Relaxed structures: Al0.6875Ga0.3125N/Al0.9375Ga0.0625N on GaN(0001)

Each layer is strained to the substrate's lattice, and an alloy is one quasirandom cell.

A superlattice of the two layers (Al41Ga7N48), relaxed in r2SCAN:
96
Lattice="6.364 0 0 -3.182 5.5114 0 0 0 29.7355" pbc="T T T"
N 0.035 1.857 0.65
N 3.146 1.857 0.644
N 1.59 4.551 0.644
N -1.592 4.592 0.663
Al 1.592 0.917 1.223
Ga 4.77 0.916 1.228
Al -0.001 3.676 1.224
Al 3.181 3.674 1.221
N 1.593 0.918 3.131
N 0 3.677 3.134
N 3.181 3.674 3.127
N 4.77 0.917 3.192
Al 0.006 1.839 3.692
Al 3.175 1.843 3.702
Al -1.595 4.592 3.689
Al 1.594 4.585 3.706
N 0.005 1.837 5.588
N 3.177 1.878 5.608
N -1.627 4.575 5.597
N 1.626 4.569 5.616
Ga 1.592 0.915 6.222
Ga 4.772 0.921 6.212
Ga -0.005 3.675 6.214
Al 3.187 3.673 6.214
N 3.223 3.654 8.128
N 1.592 0.915 8.205
N 4.775 0.959 8.19
N -0.037 3.655 8.185
Al 0.005 1.838 8.749
Al 3.179 1.844 8.738
Al -1.595 4.591 8.748
Ga 1.598 4.586 8.739
N 3.146 1.863 10.645
N 0.037 1.859 10.652
N -1.593 4.592 10.666
N 1.594 4.551 10.703
Al 1.593 0.918 11.229
Ga 4.772 0.926 11.239
Al -0.006 3.673 11.238
Al 3.189 3.672 11.245
N 1.593 0.918 13.14
N -0.003 3.673 13.146
N 3.186 3.672 13.15
N 4.773 0.921 13.203
Al 0.006 1.84 13.714
Al 3.177 1.84 13.718
Al -1.59 4.594 13.708
Al 1.591 4.586 13.712
N 0.004 1.839 15.613
N 3.178 1.839 15.618
N -1.591 4.594 15.612
N 1.592 4.589 15.614
Al 1.59 0.919 16.172
Al 4.775 0.919 16.162
Al 0 3.673 16.169
Al 3.182 3.675 16.173
N 1.589 0.919 18.071
N 4.775 0.92 18.065
N -0.001 3.672 18.069
N 3.183 3.675 18.077
Al -0.001 1.837 18.63
Al 3.183 1.833 18.622
Al -1.588 4.595 18.624
Al 1.588 4.596 18.622
N -0.001 1.837 20.54
N 3.182 1.796 20.522
N -1.556 4.614 20.524
N 1.555 4.614 20.522
Al 1.59 0.92 21.099
Al 4.773 0.919 21.099
Al 0 3.674 21.099
Ga 3.181 3.674 21.101
N 1.591 0.919 23.007
N 4.772 0.919 23.006
N 0 3.674 23.006
N 3.181 3.674 23.065
Al -0.001 1.837 23.566
Al 3.182 1.831 23.577
Al -1.586 4.596 23.575
Al 1.585 4.596 23.576
N -0.001 1.837 25.471
N 3.182 1.833 25.478
N -1.588 4.595 25.474
N 1.587 4.595 25.477
Al 1.59 0.918 26.03
Al 4.773 0.919 26.034
Al -0.002 3.674 26.03
Al 3.183 3.675 26.022
N 1.589 0.916 27.929
N 4.773 0.919 27.936
N -0.003 3.674 27.929
N 3.183 3.676 27.925
Al 0.002 1.839 28.486
Al 3.178 1.839 28.481
Al -1.592 4.592 28.489
Al 1.591 4.589 28.479
